Relaxed structures from a DFT study of an O vacancy near the interface of amorphous HfO2 on amorphous InGa3Zn2O8

They can include metastable forms and reference structures, such as a clean host or a free molecule. Learned potentials proposed many of the starting structures, and made any amorphous part.

A reaction's end (Ga30H2Hf40In10O159Zn20), relaxed in r2SCAN:
261
Lattice="11 0 0 0 11 0 0 0 25.96" pbc="T T T"
O 6.329 8.37 0.005
Ga 0.906 4.828 0.193
O 0.652 1.313 0.367
Ga 1.839 9.342 0.553
O 4.301 10.984 0.659
O 4.539 5.733 0.751
O 0.57 8.033 0.816
O 10.303 5.822 0.948
O 3.48 8.451 0.912
Zn 4.788 1.883 0.987
In 9.745 2.442 1.081
O 7.72 9.95 1.328
Zn 7.303 0.848 1.712
O 1.857 5.498 1.687
O 7.205 5.863 1.708
Zn 7.104 7.965 1.789
In 9.808 9.812 1.825
O 1.059 10.356 1.938
Ga 1.418 1.293 2.115
O 6.236 2.627 2.143
Zn 5.721 4.579 2.077
Ga 4.519 9.775 2.093
O 3.174 2.024 2.176
Ga 0.529 6.768 2.271
O 9.061 7.777 2.343
O 0.603 3.032 2.37
O 9.357 0.864 2.463
Ga 8.915 5.617 2.536
In 3.486 6.767 2.463
O 8.92 3.727 2.561
Zn 2.653 3.836 2.704
O 5.248 8.084 2.863
O 5.785 0.067 2.974
O 1.726 7.86 3.158
O 4.252 4.907 3.389
O 3.365 10.169 3.486
Zn 7.56 2.883 3.628
O 10.607 5.799 3.565
Zn 4.067 1.018 3.708
Ga 1.523 9.67 3.731
Ga 0.169 4.065 3.871
O 10.306 9.657 3.989
O 1.185 0.772 4.054
O 8.185 6.066 4.294
In 10.092 0.812 4.494
In 9.061 7.969 4.496
Ga 6.757 10.679 4.467
O 1.902 4.25 4.569
Ga 5.449 7.917 4.716
O 7.107 8.915 4.701
O 8.025 1.012 4.924
O 3.462 6.905 4.885
O 10.244 2.981 5.035
O 6.613 3.582 5.106
Ga 3.457 5.06 5.164
O 3.695 2.005 5.258
Ga 7.206 5.222 5.553
O 1.61 9.337 5.589
O 5.896 6.478 5.727
O 5.864 0.29 5.956
In 1.891 1.33 5.996
Ga 2.738 8.036 6.12
Zn 5.063 2.939 6.174
O 4.55 8.733 6.325
O 10.812 0.375 6.545
O 9.715 7.944 6.471
Zn 0.001 9.364 6.667
Ga 7.462 1.167 6.753
Ga 10.415 3.442 6.803
O 4.072 4.566 6.846
Ga 4.704 10.435 7.072
O 1.036 2.71 7.315
O 7.911 5.237 7.282
O 10.501 5.19 7.303
O 3 0.085 7.379
Zn 5.618 7.273 7.417
O 6.307 2.361 7.576
O 9.073 2.357 7.582
Ga 9.092 6.658 7.632
O 1.985 7.471 7.699
O 8.307 10.813 7.778
Ga 9.937 0.662 8.217
O 7.369 7.698 8.242
Zn 0.889 5.918 8.292
O 5.749 10.45 8.568
In 7.658 3.661 8.69
O 0.336 9.904 8.66
Ga 4.189 4.723 8.782
Ga 7.403 9.487 8.83
O 4.503 6.72 8.892
Ga 2.152 10.421 8.883
Zn 1.75 2.719 9.018
O 3.748 2.921 9.124
Zn 5.486 1.536 9.158
O 10.151 6.955 9.237
Ga 2.794 7.452 9.434
O 3.408 9.237 9.529
O 5.974 4.69 9.573
O 2.319 5.54 9.612
O 1.925 0.838 9.995
Ga 10.655 8.761 10.012
O 9.948 1.093 10.058
O 7.155 2.115 10.113
O 8.886 9.452 10.117
In 6.323 6.705 10.167
O 8.76 4.261 10.451
O 6.362 8.906 10.472
O 1.281 7.915 10.59
O 4.816 0.739 10.744
Ga 9.487 5.94 10.717
Ga 4.79 9.928 10.655
O 1.14 3.249 10.751
Ga 8.332 1.026 10.995
Zn 0.508 0.478 11.215
In 3.35 2.099 11.158
O 8.127 6.999 11.209
Ga 1.845 4.909 11.447
Zn 7.222 3.526 11.622
O 3.542 4.12 11.658
Ga 7.878 8.951 11.668
O 10.84 5.303 11.773
O 5.174 6.652 11.897
O 0 9.651 11.851
In 10.383 3.134 12.012
O 7.611 10.841 12.192
O 4.362 9.372 12.342
O 8.495 2.214 12.485
Ga 4.823 5.027 12.548
Ga 1.08 8.097 12.494
O 2.03 6.386 12.765
O 2.953 1.121 12.936
O 0.129 1.323 12.932
O 6.081 3.821 13.088
Zn 5.615 8.125 13.136
O 1.256 3.825 13.331
O 7.492 8.459 13.367
O 10.578 7.464 13.458
Zn 10.314 10.387 13.498
Zn 3.382 10.312 13.603
H 8.544 5.598 13.831
H 9.947 3.966 13.93
Hf 0.17 5.573 13.915
O 2.091 8.677 14.032
Hf 7.392 0.899 14.083
Hf 1.758 2.112 14.144
Zn 8.648 7.21 14.242
O 4.209 5.294 14.296
Hf 3.15 6.976 14.642
O 8.848 10.788 14.729
O 5.701 1.875 14.936
O 4.922 7.93 14.933
O 0.309 10.543 15.127
Hf 5.178 3.794 15.233
O 6.195 10.484 15.225
O 8.543 2.251 15.27
O 1.65 5.741 15.289
O 3.079 10.807 15.446
O 3.162 2.925 15.48
Hf 8.697 4.287 15.57
O 6.844 4.995 15.683
O 10.138 5.736 15.699
O 0.715 1.927 15.846
Hf 9.978 0.883 16.086
O 8.058 7.799 16.069
Hf 1.519 9.409 16.17
Hf 4.766 0.54 16.308
Hf 6.26 8.712 16.328
O 2.728 7.664 16.566
O 0.018 8.014 16.769
O 0.158 3.977 17.115
Hf 0.727 6.095 17.076
Hf 1.948 2.956 17.239
O 5.219 3.924 17.224
O 8.472 4.308 17.544
O 4.836 9.764 17.516
O 10.041 10.368 17.499
O 5.504 7.188 17.579
O 6.113 1.156 17.706
Hf 9.152 8.423 17.719
Hf 6.767 5.558 17.842
O 3.566 1.694 17.86
O 9.562 1.81 17.876
O 7.434 9.563 17.945
O 2.163 10.009 17.922
O 2.289 4.85 18.018
Hf 3.69 8.079 18.395
O 1.108 1.683 18.645
O 8.217 6.789 18.665
Hf 10.085 3.615 18.804
Hf 5.308 2.735 18.88
O 10.776 5.74 18.883
O 1.714 7.498 19.022
Hf 10.201 0.411 19.231
Hf 2.734 0.415 19.349
Hf 6.595 10.949 19.305
O 6.134 4.668 19.501
O 10.135 8.371 19.547
O 3.898 6.433 19.67
O 7.013 2.044 19.865
Hf 1.837 5.605 19.919
O 4.716 0.896 20.014
O 3.485 9.402 20.029
O 8.491 10.768 20.137
O 8.849 4.482 20.16
O 0.845 10.694 20.206
O 0.778 3.877 20.264
O 4.176 3.398 20.448
Hf 9.467 6.434 20.403
O 9.912 2.063 20.455
Hf 0.925 8.696 20.526
O 6.242 9.735 20.968
O 2.409 1.544 21.148
Hf 4.776 5.287 21.177
Hf 7.686 3.256 21.306
O 0.42 6.728 21.283
O 8.109 7.643 21.333
Hf 0.613 2.3 21.5
O 2.7 5.557 21.747
Hf 8.189 9.584 21.835
Hf 4.444 9.01 21.851
Hf 4.244 1.976 22.025
O 6.66 4.866 22.017
O 5.349 7.147 22.021
O 10.325 9.415 21.962
O 2.345 8.397 22.086
O 9.149 5.608 22.413
O 6.258 2.123 22.515
O 4.271 10.924 22.523
O 4.269 3.945 22.913
Hf 7.279 6.633 22.939
O 8.734 2.781 22.971
O 0.506 3.464 23.115
Hf 1.683 6.739 23.068
O 0.468 0.918 23.22
O 7.268 8.67 23.509
O 8.731 10.734 23.505
Hf 10.728 10.137 23.761
Hf 9.683 4.367 23.885
O 3.202 1.683 24.021
O 0.397 8.184 23.975
O 4.308 8.889 24.016
Hf 7.131 2.178 24.408
O 3.147 6.337 24.405
O 0.36 5.767 24.508
O 5.838 5.939 24.486
Hf 3.956 10.827 24.553
O 6.102 0.28 24.686
Hf 1.297 2.163 24.652
O 8.554 6.494 24.694
Hf 4.176 4.462 24.789
O 1.941 10.271 24.947
O 8.072 3.889 25.099
Hf 7.538 9.942 25.153
O 5.452 2.982 25.406
Hf 10.241 7.333 25.388
Hf 4.675 7.434 25.364
O 10.715 3.48 25.526
O 2.367 3.8 25.479
O 9.646 9.386 25.52
Zn 7.252 5.46 25.814
O 8.233 1.246 25.889

A reaction's end (Ga30H2Hf40In10O159Zn20), relaxed in r2SCAN:
261
Lattice="11 0 0 0 11 0 0 0 25.96" pbc="T T T"
Ga 0.866 4.822 0.223
O 0.631 1.319 0.357
Ga 1.831 9.328 0.544
O 4.291 10.981 0.632
O 4.537 5.715 0.702
O 0.616 7.968 0.757
O 10.274 5.798 0.949
O 3.48 8.448 0.896
Zn 4.78 1.88 0.992
In 9.726 2.441 1.085
O 7.685 9.969 1.303
Zn 7.285 0.858 1.718
O 1.851 5.5 1.682
O 7.187 5.866 1.698
Zn 7.098 7.97 1.787
In 9.78 9.837 1.825
O 1.021 10.342 1.892
Ga 1.399 1.294 2.111
O 3.156 2.025 2.143
O 6.239 2.607 2.119
Zn 5.753 4.559 2.131
Ga 4.513 9.77 2.081
O 0.588 3.051 2.339
Ga 0.518 6.768 2.269
O 9.076 7.793 2.273
O 9.324 0.87 2.454
O 8.878 3.716 2.532
Ga 8.898 5.594 2.525
In 3.474 6.769 2.475
Zn 2.66 3.832 2.7
O 5.249 8.076 2.835
O 5.763 0.05 2.97
O 1.704 7.865 3.148
O 4.259 4.908 3.365
O 3.326 10.165 3.435
Zn 7.586 2.815 3.642
O 10.588 5.797 3.554
Zn 4.054 0.999 3.679
Ga 1.484 9.674 3.708
Ga 0.182 4.069 3.872
O 1.165 0.766 4.008
O 10.323 9.653 3.963
O 8.157 6.08 4.252
In 10.082 0.804 4.504
O 1.914 4.278 4.54
In 9.091 7.955 4.465
Ga 6.752 10.662 4.459
Ga 5.484 7.9 4.693
O 7.132 8.897 4.652
O 8.008 1.016 4.907
O 3.46 6.906 4.857
O 10.233 2.972 5.003
O 6.593 3.582 5.054
O 3.691 1.974 5.224
Ga 3.482 5.057 5.158
Ga 7.207 5.207 5.521
O 1.634 9.384 5.581
O 5.874 6.443 5.703
O 5.888 0.242 5.98
In 1.911 1.231 5.973
Zn 5.082 2.883 6.123
Ga 2.778 8.078 6.081
O 4.593 8.719 6.321
O 9.75 7.93 6.438
O 10.819 0.354 6.553
Zn 0.017 9.356 6.68
Ga 7.458 1.133 6.758
Ga 10.464 3.405 6.776
O 4.086 4.5 6.83
Ga 4.753 10.399 7.121
O 1.112 2.709 7.241
O 10.494 5.176 7.212
O 7.885 5.239 7.264
O 3.052 0.067 7.413
Zn 5.668 7.262 7.4
O 6.298 2.34 7.567
O 9.103 2.344 7.565
Ga 9.091 6.651 7.587
O 2.054 7.511 7.686
O 8.312 10.79 7.795
Zn 0.961 5.941 8.025
Ga 9.925 0.667 8.219
O 7.394 7.692 8.244
In 7.685 3.629 8.634
Ga 4.244 4.658 8.723
O 0.386 9.852 8.693
O 5.759 10.443 8.658
Zn 1.871 2.507 8.918
O 4.555 6.651 8.876
Ga 7.438 9.462 8.869
Ga 2.207 10.331 8.881
Zn 5.453 1.515 9.191
O 10.218 6.928 9.163
O 3.8 2.882 9.254
O 2.363 5.461 9.426
Ga 2.857 7.41 9.428
O 3.473 9.188 9.588
O 6.013 4.602 9.657
O 2.006 0.748 10.022
Ga 10.714 8.66 9.996
O 9.895 1.077 10.089
O 7.172 2.04 10.052
In 6.305 6.652 10.189
O 8.935 9.38 10.154
O 8.864 4.182 10.414
O 6.396 8.845 10.536
O 1.024 3.111 10.57
Ga 9.569 5.887 10.591
O 1.363 7.806 10.631
Ga 4.84 9.912 10.709
O 4.895 0.737 10.898
Ga 8.256 0.944 11.033
Ga 1.705 4.77 11.023
Zn 0.496 0.333 11.094
O 8.173 6.889 11.138
In 3.329 1.997 11.28
Zn 7.034 3.472 11.465
O 0.005 5.355 11.646
In 10.234 2.981 11.696
Ga 7.945 8.794 11.682
O 3.188 4.041 11.881
O 5.053 6.65 11.884
O 0.049 9.56 11.865
O 7.705 10.701 12.271
O 4.425 9.384 12.425
O 8.297 2.218 12.498
Ga 4.511 5.081 12.548
Ga 1.131 8.095 12.531
O 10.83 1.144 12.741
H 8.036 5.645 12.746
O 5.938 3.974 12.908
O 2.671 0.975 12.977
O 2.158 6.454 12.965
Zn 5.63 8.065 13.165
H 8.128 5.129 13.279
O 0.591 3.556 13.409
O 10.587 7.41 13.432
O 7.544 8.225 13.377
Zn 10.149 10.349 13.383
Zn 3.376 10.261 13.666
Hf 0.402 5.55 13.771
Hf 7.294 0.769 14.09
Hf 1.261 1.78 14.131
O 2.021 8.7 14.18
O 4.25 5.286 14.443
Zn 8.82 7.246 14.447
O 5.591 1.978 14.698
Hf 3.157 6.988 14.771
O 8.825 10.622 14.754
O 9.755 5.421 14.916
Hf 5.677 3.984 15.02
O 4.902 7.981 14.985
O 0.493 10.928 15.072
O 8.332 2.089 15.316
O 6.06 10.595 15.286
O 1.586 5.701 15.419
O 2.755 2.373 15.487
O 7.293 4.894 15.647
O 3.223 10.559 15.593
O 0.023 2.332 15.745
Hf 9.171 3.86 15.983
Hf 9.815 0.772 16.12
Hf 4.511 0.988 16.129
O 7.937 7.748 16.158
Hf 1.455 9.495 16.194
Hf 6.183 8.829 16.419
O 10.908 7.921 16.645
O 2.645 7.674 16.675
O 5.28 3.856 16.995
Hf 1.754 3.009 17.149
O 10.98 4.255 17.098
Hf 0.904 6.257 17.274
O 5.466 7.143 17.537
O 10.265 10.306 17.464
O 5.884 1.167 17.599
Hf 9.13 8.418 17.734
O 8.482 4.265 17.764
Hf 6.841 5.605 17.76
O 7.56 9.722 17.823
O 9.428 1.804 17.874
O 3.424 1.865 17.884
O 2.142 10.058 17.924
O 4.994 9.648 17.967
O 2.26 4.786 18.088
O 0.945 1.786 18.514
Hf 3.706 8.07 18.476
O 8.235 6.805 18.681
Hf 5.236 2.819 18.795
Hf 10.112 3.631 18.976
O 10.795 5.74 18.984
O 1.665 7.451 19
Hf 10.074 0.389 19.226
Hf 6.409 10.924 19.209
Hf 2.665 0.485 19.334
O 6.072 4.734 19.367
O 10.155 8.402 19.525
O 3.851 6.464 19.729
O 6.903 2.06 19.764
O 4.612 0.91 19.966
Hf 1.806 5.573 20.037
O 3.244 9.409 20.102
O 8.375 10.773 20.094
O 0.767 10.783 20.177
O 8.878 4.488 20.281
O 4.175 3.439 20.441
O 0.756 3.851 20.354
O 9.866 2.041 20.456
Hf 9.473 6.479 20.474
Hf 0.961 8.762 20.554
O 6.148 9.746 20.93
O 2.354 1.597 21.115
Hf 4.77 5.305 21.21
Hf 7.603 3.211 21.275
O 0.436 6.769 21.297
O 8.06 7.679 21.295
Hf 0.539 2.222 21.576
O 2.684 5.571 21.817
Hf 8.118 9.613 21.807
O 6.67 4.884 21.95
Hf 4.377 9.03 21.883
O 10.305 9.447 21.92
Hf 4.199 2.006 22.022
O 5.318 7.168 22.02
O 2.284 8.43 22.165
O 6.225 2.111 22.47
O 9.16 5.719 22.452
O 4.216 10.951 22.504
O 8.698 2.811 22.924
O 4.28 3.964 22.913
Hf 7.258 6.666 22.953
O 0.464 3.457 23.121
Hf 1.636 6.755 23.138
O 0.445 0.905 23.235
O 7.243 8.684 23.484
O 8.702 10.739 23.472
Hf 10.684 10.118 23.761
Hf 9.643 4.386 23.89
O 3.163 1.703 23.994
O 0.301 8.169 23.961
O 4.301 8.909 24.008
Hf 7.1 2.175 24.396
O 5.818 5.946 24.442
O 3.122 6.363 24.421
O 0.314 5.766 24.522
O 6.07 0.285 24.64
Hf 3.917 10.844 24.552
Hf 1.27 2.185 24.671
O 8.502 6.49 24.715
Hf 4.157 4.475 24.816
O 1.917 10.252 24.924
O 8.028 3.892 25.067
Hf 7.509 9.966 25.154
O 5.425 2.971 25.376
Hf 10.184 7.334 25.427
Hf 4.666 7.443 25.372
O 10.671 3.48 25.512
O 2.333 3.815 25.466
O 9.617 9.393 25.509
O 8.209 1.234 25.839
Zn 7.194 5.448 25.816
O 6.332 8.367 25.936

A reaction's end (Ga30H2Hf40In10O159Zn20), relaxed in r2SCAN:
261
Lattice="11 0 0 0 11 0 0 0 25.96" pbc="T T T"
O 6.248 8.394 0.002
Ga 0.868 4.822 0.175
O 0.642 1.331 0.403
Ga 1.797 9.366 0.558
O 4.503 5.726 0.743
O 4.288 10.989 0.665
O 10.274 5.828 0.93
O 0.456 8.115 0.852
O 3.426 8.451 0.91
Zn 4.783 1.883 0.998
In 9.755 2.444 1.108
O 7.71 9.958 1.28
Zn 7.299 0.844 1.692
O 1.824 5.52 1.654
O 7.176 5.855 1.694
Zn 7.073 7.972 1.764
In 9.795 9.799 1.807
O 1.061 10.38 1.956
Ga 1.416 1.303 2.146
O 6.228 2.631 2.139
Zn 5.7 4.577 2.07
Ga 4.501 9.778 2.093
O 3.168 2.037 2.187
Ga 0.503 6.781 2.256
O 9.004 7.777 2.342
O 0.596 3.05 2.385
O 9.339 0.854 2.467
Ga 8.884 5.628 2.535
In 3.46 6.771 2.463
O 8.907 3.736 2.565
Zn 2.628 3.852 2.702
O 5.229 8.087 2.847
O 5.779 0.068 2.973
O 1.706 7.86 3.15
O 4.232 4.915 3.38
O 3.356 10.168 3.493
Zn 7.546 2.882 3.625
O 10.584 5.816 3.55
Zn 4.056 1.016 3.716
Ga 1.507 9.669 3.734
Ga 0.15 4.087 3.884
O 10.299 9.65 3.974
O 1.171 0.784 4.07
O 8.17 6.066 4.296
In 10.079 0.807 4.501
In 9.042 7.974 4.494
Ga 6.737 10.683 4.477
O 1.886 4.29 4.565
Ga 5.429 7.917 4.706
O 7.085 8.916 4.702
O 8.014 1.009 4.933
O 3.462 6.924 4.872
O 10.235 2.992 5.045
O 6.598 3.585 5.1
Ga 3.452 5.074 5.163
O 3.676 2.007 5.26
Ga 7.197 5.221 5.556
O 1.608 9.348 5.593
O 5.879 6.472 5.712
O 5.852 0.291 5.973
In 1.881 1.318 6.017
Ga 2.737 8.046 6.119
Zn 5.053 2.934 6.168
O 4.545 8.743 6.328
O 9.724 7.939 6.459
O 10.804 0.372 6.55
Zn 0.002 9.36 6.683
Ga 7.459 1.16 6.766
Ga 10.413 3.442 6.816
O 4.059 4.559 6.839
Ga 4.693 10.437 7.098
O 1.027 2.702 7.334
O 7.912 5.242 7.283
O 10.502 5.186 7.338
O 2.993 0.104 7.414
Zn 5.647 7.295 7.395
O 6.307 2.371 7.572
O 9.072 2.353 7.59
Ga 9.102 6.666 7.634
O 1.991 7.453 7.686
O 8.313 10.809 7.782
Ga 9.942 0.655 8.236
O 7.387 7.706 8.223
Zn 0.9 5.911 8.325
O 5.761 10.459 8.581
In 7.665 3.661 8.686
O 0.333 9.907 8.665
Ga 4.163 4.715 8.772
Ga 7.418 9.482 8.834
O 4.521 6.721 8.851
Ga 2.138 10.444 8.924
Zn 1.709 2.726 9.052
O 3.724 2.911 9.129
Zn 5.476 1.571 9.153
O 10.169 6.979 9.242
Ga 2.83 7.457 9.404
O 3.431 9.254 9.488
O 5.961 4.673 9.576
O 2.365 5.533 9.619
O 1.866 0.832 10.066
O 9.938 1.077 10.075
O 7.168 2.104 10.106
Ga 10.679 8.782 10.051
O 8.884 9.438 10.134
In 6.28 6.698 10.156
O 8.818 4.242 10.446
O 6.357 8.889 10.459
O 1.351 7.929 10.554
Ga 4.81 9.946 10.613
O 4.825 0.756 10.736
Ga 9.479 5.956 10.694
O 1.103 3.308 10.757
Ga 8.326 0.986 11.005
In 3.325 2.061 11.153
O 8.083 6.973 11.163
Zn 0.434 0.444 11.339
Ga 1.85 4.913 11.492
Zn 7.233 3.499 11.583
O 3.54 4.067 11.705
Ga 7.863 8.891 11.665
O 10.854 5.414 11.764
O 5.069 6.722 11.859
O 0.019 9.614 11.855
In 10.318 3.197 11.988
O 7.596 10.779 12.189
O 4.356 9.43 12.308
Ga 1.268 8.127 12.44
O 8.447 2.172 12.491
Ga 4.768 5.091 12.511
O 2.121 6.413 12.754
O 0.157 1.495 12.909
O 2.965 1.135 12.976
O 6.237 4.132 13.016
Zn 5.564 8.184 13.127
O 1.27 3.986 13.344
O 7.472 8.385 13.374
H 8.939 5.812 13.45
O 10.747 7.66 13.508
Zn 3.419 10.339 13.627
Zn 10.194 9.52 13.768
H 9.921 3.988 13.921
Hf 0.044 5.689 13.879
Hf 1.71 2.213 14.043
O 2.227 8.669 14.036
Hf 7.458 0.773 14.069
O 4.267 5.249 14.344
Zn 8.255 6.908 14.381
O 5.83 2.011 14.721
Hf 3.17 6.926 14.669
O 8.873 10.589 14.738
O 4.941 7.916 14.946
O 0.389 10.459 15.039
Hf 5.62 3.965 15.078
O 6.106 10.591 15.247
O 8.634 2.095 15.259
O 1.579 5.777 15.285
O 3.257 2.639 15.497
O 3.241 10.67 15.535
O 7.297 4.969 15.612
O 10.053 5.78 15.713
O 0.706 1.928 15.767
Hf 10.053 0.728 16.007
Hf 9.106 3.982 15.965
Hf 4.658 0.966 16.103
O 7.911 7.75 16.105
Hf 1.616 9.389 16.154
Hf 6.173 8.82 16.391
O 2.764 7.637 16.595
O 0.029 8.006 16.733
O 0.003 3.947 17.043
O 5.426 3.924 17.086
Hf 0.697 6.108 17.073
Hf 1.924 2.909 17.176
O 10.093 10.3 17.461
O 6.009 1.169 17.601
O 5.49 7.138 17.561
Hf 9.155 8.385 17.671
O 9.623 1.771 17.81
O 8.438 4.174 17.785
Hf 6.819 5.583 17.823
O 3.545 1.77 17.87
O 7.506 9.6 17.858
O 4.949 9.676 17.889
O 2.154 10.021 17.916
O 2.207 4.777 17.987
Hf 3.702 8.029 18.438
O 1.117 1.734 18.616
O 8.261 6.761 18.665
Hf 5.314 2.773 18.828
Hf 10.139 3.552 18.938
O 10.774 5.661 18.904
O 1.681 7.449 18.993
Hf 10.095 0.344 19.197
Hf 6.434 10.86 19.176
Hf 2.711 0.422 19.322
O 6.122 4.705 19.466
O 10.139 8.36 19.505
O 3.857 6.378 19.659
O 6.956 2.047 19.797
Hf 1.809 5.565 19.921
O 4.671 0.884 19.977
O 3.299 9.369 20.09
O 8.379 10.741 20.069
O 0.781 10.724 20.176
O 0.784 3.824 20.336
O 8.927 4.454 20.306
O 9.905 1.996 20.428
O 4.19 3.39 20.429
Hf 9.471 6.448 20.44
Hf 0.961 8.711 20.492
O 6.146 9.685 20.884
O 2.404 1.501 21.147
Hf 4.753 5.279 21.191
Hf 7.608 3.233 21.276
O 0.414 6.728 21.26
O 8.057 7.632 21.306
Hf 0.597 2.181 21.513
O 2.674 5.554 21.748
Hf 8.099 9.583 21.77
Hf 4.389 9.008 21.869
O 10.263 9.398 21.91
Hf 4.233 1.965 22.007
O 6.651 4.873 22.002
O 5.287 7.137 22.009
O 2.286 8.399 22.128
O 6.239 2.112 22.505
O 9.142 5.709 22.524
O 4.284 10.925 22.53
O 8.725 2.743 22.9
O 4.253 3.934 22.903
Hf 7.233 6.657 22.961
O 0.52 3.397 23.101
Hf 1.639 6.732 23.069
O 0.437 0.88 23.229
O 7.112 8.711 23.427
O 8.663 10.711 23.451
Hf 10.652 10.104 23.713
Hf 9.715 4.287 23.802
O 3.192 1.679 24.012
O 0.361 8.18 23.975
O 4.242 8.886 24.019
Hf 7.116 2.201 24.406
O 3.094 6.32 24.408
O 0.302 5.755 24.49
O 5.783 5.944 24.473
Hf 3.946 10.829 24.564
O 6.097 0.298 24.706
Hf 1.293 2.121 24.671
Hf 4.146 4.455 24.784
O 8.402 6.75 24.771
O 8.04 3.979 24.961
O 1.932 10.31 24.966
Hf 7.494 9.903 25.108
O 5.44 2.993 25.406
Hf 10.189 7.332 25.381
Hf 4.612 7.428 25.368
O 10.68 3.467 25.506
O 2.333 3.785 25.47
O 9.603 9.412 25.472
Zn 7.238 5.497 25.794
O 8.232 1.341 25.89
